Relaxed structures: Co3Ir on amorphous Al2O3

The learned potential PET-MAD made the oxide and the electrode by melting and quenching. DFT then relaxed the atoms toward forces of 0.1 eV/Å.

A periodic stack of oxide and electrode (Al58Co77Ir25O87), relaxed in r2SCAN:
247
Lattice="10.5 0 0 0 10.5 0 0 0 26.5852" pbc="T T T"
O 5.005 2.317 0.026
O 2.929 0.345 0.101
O 10.476 7.368 0.121
Al 5.51 4.018 0.235
O 6.238 10.207 0.291
Al 6.081 8.493 0.402
O 0.665 1.538 0.576
Al 0.967 3.305 0.723
Al 2.732 5.26 0.704
O 7.817 8.014 0.752
Al 6.113 1.216 1.045
O 4.483 8.199 1.132
Al 8.257 3.486 1.241
O 1.438 9.188 1.237
O 2.612 3.55 1.387
O 7.852 1.718 1.565
O 10.001 3.79 1.576
Al 1.564 0.416 1.737
O 1.972 6.269 1.897
Al 0.762 7.602 1.898
O 5.205 4.082 2.002
Al 3.86 2.8 2.471
O 7.937 4.702 2.457
O 9.694 6.793 2.493
O 6.368 6.948 2.499
Al 8.079 7.634 2.537
O 5.218 1.45 2.555
Al 8.726 0.593 2.674
O 2.789 1.13 2.735
O 0.016 0.472 2.817
Al 6.298 5.174 2.826
Al 4.761 7.726 2.775
O 8.158 9.428 2.946
Al 9.774 5.037 3.034
Al 4.191 0.372 3.52
O 3.977 6.403 3.597
Al 2.181 6.167 3.719
O 1.359 7.826 3.669
O 0.989 4.79 3.763
O 4.725 9.2 3.775
O 3.506 3.402 4.104
O 8.603 1.094 4.38
O 6.217 5.171 4.536
O 8.044 7.466 4.507
Al 0.035 0.76 4.617
O 9.06 4.87 4.702
Al 8.2 9.193 4.751
O 0.372 2.482 4.943
Al 1.852 3.672 4.992
O 4.177 0.964 5.149
Al 0.89 8.718 5.098
O 1.595 10.389 5.133
Al 7.671 5.915 5.232
Al 4.635 5.814 5.291
O 9.827 9.582 5.306
O 2.721 5.492 5.451
Al 5.252 8.989 5.549
O 6.811 9.982 5.538
O 6.151 2.467 5.627
Al 4.392 2.734 5.55
Al 7.424 1.274 5.721
Al 9.738 3.623 5.74
O 5.409 7.299 5.804
Al 2.841 0.468 6.304
O 2.694 2.52 6.296
O 0.997 7.432 6.253
O 8.408 2.729 6.474
O 4.886 4.36 6.463
O 3.851 9.445 6.503
O 0.626 4.434 6.573
Al 6.69 3.706 6.906
O 7.595 5.303 6.865
Al 1.687 5.911 6.863
Co 10.049 10.159 7.807
Co 1.356 8.346 7.891
Co 1.823 2.595 8.01
Co 8.156 1.646 8.183
Co 4.561 4.761 8.346
Co 8.676 5.87 8.329
Co 3.817 8.911 8.285
Co 5.931 0.616 8.485
Co 0.053 4.233 8.548
Ir 1.856 0.085 8.784
Ir 3.033 6.664 8.821
Co 3.94 2.277 8.949
Ir 9.719 8.027 9.044
Ir 10.398 1.724 9.272
Ir 6.284 2.881 9.285
Ir 8.052 9.984 9.305
Co 5.843 8.948 9.434
Co 2.442 4.32 9.51
Co 8.652 3.581 9.647
Co 0.817 6.107 9.671
Co 6.905 5.249 9.848
Co 4.056 0.125 9.946
Co 5.198 6.757 9.922
Co 7.633 7.466 10.118
Co 1.498 8.312 10.236
Co 2.204 1.965 10.512
Co 4.567 4.359 10.578
Co 9.276 5.559 10.559
Co 10.356 10.057 10.608
Co 0.487 3.662 10.795
Co 3.801 8.488 10.798
Co 6.289 0.253 10.984
Ir 8.381 1.597 11.033
Co 3.007 6.246 11.29
Ir 4.619 2.056 11.438
Co 6.765 3.751 11.623
Co 2.124 10.234 11.552
Ir 9.849 7.743 11.718
Co 0.302 1.53 11.932
Ir 6.175 8.368 11.887
Co 8.292 9.747 11.93
Co 2.681 3.872 11.973
Co 9.098 3.708 12.328
Ir 0.83 5.595 12.285
Ir 5.244 5.861 12.352
Ir 7.737 6.131 12.374
Co 4.438 10.169 12.421
Co 1.777 7.993 12.57
Co 2.591 1.649 12.904
Co 6.685 1.794 12.923
Co 3.971 7.863 13.107
Ir 0.024 9.836 13.175
Co 4.813 3.604 13.328
Co 0.732 3.312 13.429
Co 8.983 1.429 13.569
Co 3.131 5.619 13.658
Co 8.45 8.134 13.85
Ir 6.744 10.086 13.942
Co 9.425 5.442 13.966
Ir 2.513 9.974 14.105
Co 4.65 1.24 14.157
Ir 7.227 3.942 14.153
Co 0.207 7.379 14.207
Co 6.089 7.495 14.171
Co 2.933 3.225 14.632
Co 0.786 1.265 14.728
Co 1.125 5.244 14.774
Co 5.309 5.342 14.923
Co 4.652 9.28 14.959
Co 9.482 3.31 15.092
Co 2.765 7.573 15.11
Co 8.93 10.116 15.206
Co 7.621 6.211 15.259
Co 7.474 1.784 15.475
Co 0.628 9.287 15.589
Ir 5.206 3.007 15.916
Ir 3.16 1.086 16.235
Co 5.673 0.58 16.34
Ir 3.124 5.194 16.266
Co 9.887 5.248 16.292
Co 4.855 7.162 16.266
Ir 6.785 8.728 16.268
Ir 1.235 3.261 16.405
Co 1.05 6.961 16.442
Ir 9.242 7.803 16.414
Ir 9.724 1.486 16.696
Ir 7.531 4.202 16.918
Co 4.237 9.34 17.195
Co 7.9 0.101 17.368
Co 1.991 9.422 17.358
Co 5.275 5.084 17.468
Co 7.075 6.562 17.53
Co 2.969 7.296 17.634
Co 10.213 9.813 17.756
Co 1.334 1.189 17.863
Co 9.819 3.584 18.038
Co 1.213 5.246 18.029
Co 9.219 6.059 18.235
Co 0.343 7.666 18.529
Co 6.136 9.664 18.465
Co 5.186 7.384 18.574
Co 8.209 8.44 18.608
Al 7.593 3.967 19.463
O 9.138 3.09 19.763
O 2.034 5.052 19.804
O 6.277 2.85 20.018
Al 2.76 6.658 20.032
O 5.761 10.159 20.182
O 1.302 7.723 20.256
O 1.22 2.271 20.446
O 4.394 7.519 20.371
Al 8.895 6.749 20.48
Al 6.553 1.187 20.603
O 2.954 10.19 20.614
O 10.495 0.042 20.715
O 7.781 5.353 20.713
O 8.349 8.435 20.677
Al 1.338 9.41 20.667
Al 9.934 1.883 20.779
Al 2.081 3.783 20.935
Al 4.469 9.231 20.907
O 3.562 2.781 20.96
O 8.219 0.931 21.055
Al 2.604 1.324 21.182
Al 8.971 9.882 21.386
Al 5.188 3.243 21.52
O 5.153 5.046 21.565
O 2.727 6.479 21.854
O 9.957 6.623 21.904
O 5.493 1.37 21.998
Al 6.884 5.138 22.229
Al 4.5 6.617 22.31
Al 1.163 7.138 22.291
O 6.931 3.361 22.439
O 1.24 8.894 22.42
O 9.992 2.616 22.471
O 4.596 8.697 22.571
O 1.918 3.901 22.745
O 1.866 0.988 22.761
O 6.405 6.712 22.878
O 9.383 9.962 23.127
Al 8.465 3.04 23.235
Al 1.136 2.44 23.548
Al 0.737 10.21 23.482
Al 5.865 1.959 23.612
O 4.769 3.322 23.55
O 8.518 4.804 23.564
Al 9.488 6.216 23.552
Al 3.316 4.174 23.903
O 3.917 5.907 23.962
O 0.678 6.463 23.991
Al 4.937 9.623 24.03
O 6.779 9.413 24.098
O 7.611 1.657 24.155
Al 6.941 7.633 24.217
O 4.743 0.803 24.441
Al 8.21 10.491 24.366
O 0.107 1.359 24.525
O 8.645 7.409 24.601
O 2.549 2.776 24.905
O 3.951 8.722 25.13
O 1.206 9.601 25.126
Al 4.198 6.873 25.45
O 5.959 7.293 25.611
Al 3.666 1.551 25.66
Al 1.013 6.426 25.681
Al 0.225 0.369 25.922
O 9.134 9.996 25.859
O 2.542 7.085 26.151
Al 9.072 8.211 26.168
O 1.254 4.774 26.259
Al 2.616 9.088 26.299
O 4.282 5.229 26.409
O 7.203 3.917 26.524

A periodic stack of oxide and electrode (Al58Co77Ir25O87), relaxed in r2SCAN:
247
Lattice="10.5 0 0 0 10.5 0 0 0 27.23" pbc="T T T"
Al 1.425 8.331 0.11
O 7.83 9.767 0.06
Al 3.603 1.425 0.205
O 4.507 2.967 0.239
O 5.547 7.703 0.444
O 4.925 0.14 0.471
Al 9.22 5.439 0.476
Al 1.969 5.747 0.62
O 8.623 3.754 0.702
Al 4.309 9.003 0.703
Al 6.11 3.422 0.799
Al 9.604 9.767 0.802
Al 6.613 0.22 0.887
O 7.044 1.912 0.878
O 8.087 6.585 0.944
O 9.734 0.982 0.964
O 0.299 5.305 1.211
O 0.939 9.58 1.346
O 2.225 7.298 1.455
Al 1.111 1.024 1.581
Al 6.547 6.702 1.639
Al 8.797 2.273 1.704
O 5.737 4.993 1.716
O 2.973 1.492 1.996
O 2.528 4.731 2.189
O 0.331 2.652 2.3
O 9.203 9.045 2.322
O 3.829 9.168 2.4
O 6.536 9.935 2.473
Al 0.836 4.319 2.601
Al 4.204 4.984 2.725
Al 2.918 7.766 2.981
O 8.008 2.26 3.239
O 6.879 7.471 3.244
O 0.788 0.424 3.343
O 4.257 6.642 3.291
Al 0.246 9.25 3.28
Al 7.838 9.093 3.44
Al 3.644 2.152 3.476
Al 5.034 9.887 3.494
O 5.039 1.114 3.852
O 4.534 3.703 3.885
Al 0.528 2.049 4.032
O 1.496 8.079 4.028
O 0.109 4.201 4.191
Al 6.796 1.572 4.252
O 2.226 2.568 4.465
Al 5.62 7.228 4.507
O 9.398 8.909 4.633
O 7.488 10.479 4.734
O 4.96 8.791 4.809
O 10.053 1.419 5.316
O 2.096 5.641 5.47
O 5.358 5.809 5.501
O 6.498 2.642 5.619
Al 1.361 7.195 5.644
Al 2.365 3.915 5.683
Al 5.332 4.019 5.652
Al 8.894 0.14 5.784
Al 10.305 4.725 5.849
O 10.161 6.525 5.939
O 7.287 7.306 5.965
Al 8.94 7.792 5.959
O 3.854 3.637 6.547
O 9.058 3.754 6.626
O 0.955 3.53 6.651
Al 10.191 2.247 6.912
O 1.493 8.421 6.938
Al 6.282 6.258 7.023
O 9.242 9.266 6.99
O 8.465 1.342 7.129
Al 7.531 2.985 7.104
O 6.484 4.483 7.191
O 0.594 0.782 7.618
Al 0.38 9.519 7.848
Co 3.624 4.208 8.35
Co 2.948 8.338 8.431
Co 5.49 8.794 8.396
Co 7.909 9.149 8.551
Co 1.963 1.264 8.908
Co 9.001 0.918 9.04
Ir 4.624 6.624 9.15
Co 4.685 2.216 9.231
Co 5.91 4.584 9.171
Co 9.247 7.15 9.208
Co 7.014 7.135 9.367
Ir 3.894 10.391 9.482
Co 2.439 5.842 9.591
Co 1.039 7.634 9.561
Ir 6.45 0.256 9.708
Ir 7.326 2.642 9.742
Co 9.711 3.171 9.725
Ir 1.708 3.488 9.925
Co 8.086 5.103 10.243
Ir 9.866 9.36 10.203
Ir 0.029 5.39 10.268
Co 4.059 4.04 10.681
Co 5.241 8.601 10.708
Co 1.803 9.748 10.687
Ir 0.347 1.291 10.916
Co 3.079 1.817 11.132
Co 3.079 7.688 11.087
Co 7.562 8.905 11.065
Co 8.399 0.815 11.373
Co 5.46 1.953 11.377
Co 6.346 4.148 11.437
Co 6.247 6.594 11.468
Co 8.764 7.064 11.479
Co 0.611 7.592 11.786
Co 8.8 3.252 11.915
Ir 2.013 5.456 12.027
Co 3.788 10.113 11.964
Co 6.079 10.24 12.279
Co 0.702 3.255 12.409
Co 4.458 5.571 12.439
Co 0.03 9.736 12.635
Co 10.068 5.435 12.716
Co 1.998 0.976 13.009
Ir 7.675 5.395 13.131
Co 2.13 8.9 13.1
Ir 3.131 3.406 13.216
Ir 4.507 7.966 13.239
Co 8.215 9.881 13.306
Co 4.645 1.42 13.416
Ir 7.202 1.866 13.389
Co 6.95 7.918 13.383
Co 5.608 3.737 13.501
Ir 9.812 1.333 13.581
Co 9.37 7.853 13.627
Co 1.04 7.013 14.038
Co 9.316 3.617 14.301
Co 1.065 4.743 14.393
Co 3.165 5.813 14.391
Co 5.699 6.066 14.516
Co 3.797 10.06 14.472
Co 1.16 2.516 14.734
Co 6.257 10.236 14.657
Co 9.449 5.938 15.032
Ir 1.263 10.387 15.13
Co 3.232 1.764 15.245
Co 4.42 3.988 15.431
Ir 7.183 4.105 15.387
Co 5.63 2.018 15.545
Ir 2.74 8.038 15.529
Co 9.173 10.133 15.48
Co 7.973 8.044 15.564
Co 7.886 1.61 15.797
Co 0.068 8.21 15.881
Ir 5.407 8.198 15.887
Co 10.14 1.815 16.21
Co 10.275 4.19 16.45
Ir 2.249 3.953 16.535
Co 4.146 5.984 16.541
Co 4.535 0.207 16.602
Co 1.245 6.214 16.588
Co 6.807 6.172 16.65
Co 6.955 9.975 16.874
Co 1.951 1.512 17.198
Ir 9.242 6.449 17.411
Co 2.506 9.726 17.409
Co 4.012 2.534 17.52
Co 0.282 10.383 17.466
Co 9.012 8.992 17.606
Ir 5.794 4.119 17.652
Ir 8.366 3.356 17.755
Co 8.684 0.872 17.955
Ir 6.225 1.53 18.047
Co 7.123 7.889 18.135
Ir 3.092 7.462 18.162
Co 0.736 8.077 18.189
Co 0.107 2.186 18.467
Co 5.305 6.493 18.544
Ir 5.009 9.188 18.464
Co 3.204 4.95 18.56
Co 3.625 0.715 18.925
Co 7.428 5.437 19.029
Al 10.072 4.794 19.165
Co 7.295 10.035 19.283
O 1.26 4.678 19.788
Al 9.049 7.316 19.822
O 0.048 8.243 20.021
O 0.29 2.26 20.385
O 3.518 4.106 20.43
O 9.044 5.62 20.389
O 8.604 0.307 20.609
O 2.787 1.259 20.563
Al 1.972 2.912 20.627
O 6.307 5.68 20.962
Al 9.218 1.893 21.126
Al 2.161 5.397 21.205
O 8.096 8.02 21.209
O 8.125 3.191 21.281
Al 4.76 4.869 21.393
Al 0.98 8.348 21.461
O 2.564 9.073 21.673
Al 8.725 9.555 21.812
O 3.686 6.232 21.863
Al 7.311 4.462 21.989
O 1.107 6.641 21.984
Al 6.831 7.088 21.992
Al 3.127 0.368 22.052
O 1.771 3.873 22.171
O 5.665 3.751 22.479
O 10.352 9.271 22.495
Al 3.765 7.949 22.607
O 5.575 8.103 22.606
O 9.441 1.606 22.904
O 3.408 1.935 22.936
O 7.507 9.966 22.986
O 7.573 5.879 23.118
O 4.133 10.003 23.227
Al 0.637 5.925 23.546
Al 5.01 2.432 23.593
O 9.873 4.694 23.632
Al 5.856 9.77 23.6
Al 2.5 3.484 23.767
Al 8.107 0.94 24.015
O 6.259 1.236 24.007
Al 10.009 2.957 23.954
O 2.089 5.238 24.248
O 10.115 7.283 24.224
O 3.07 7.845 24.251
Al 0.015 9.128 24.284
O 1.146 2.516 24.537
Al 8.682 6.178 24.507
O 4.094 3.517 24.66
O 1.471 10.025 24.721
O 9.074 10.066 24.849
Al 3.458 9.54 25.043
O 8.639 2.465 25.053
O 5.371 9.071 25.202
O 7.578 7.466 25.346
O 4.828 6.137 25.399
Al 2.936 6.366 25.366
Al 1.779 1.12 25.458
O 3.52 0.829 25.59
O 8.954 5.182 25.947
Al 5.836 7.482 25.85
Al 8.475 8.836 25.989
Al 4.614 4.365 26.113
Al 8.099 3.645 26.207
O 6.42 4.067 26.363
O 1.493 6.821 26.387
O 10.115 8.655 26.686
O 3.035 8.943 26.74
O 3.15 5.088 26.765
O 1.723 1.431 27.162
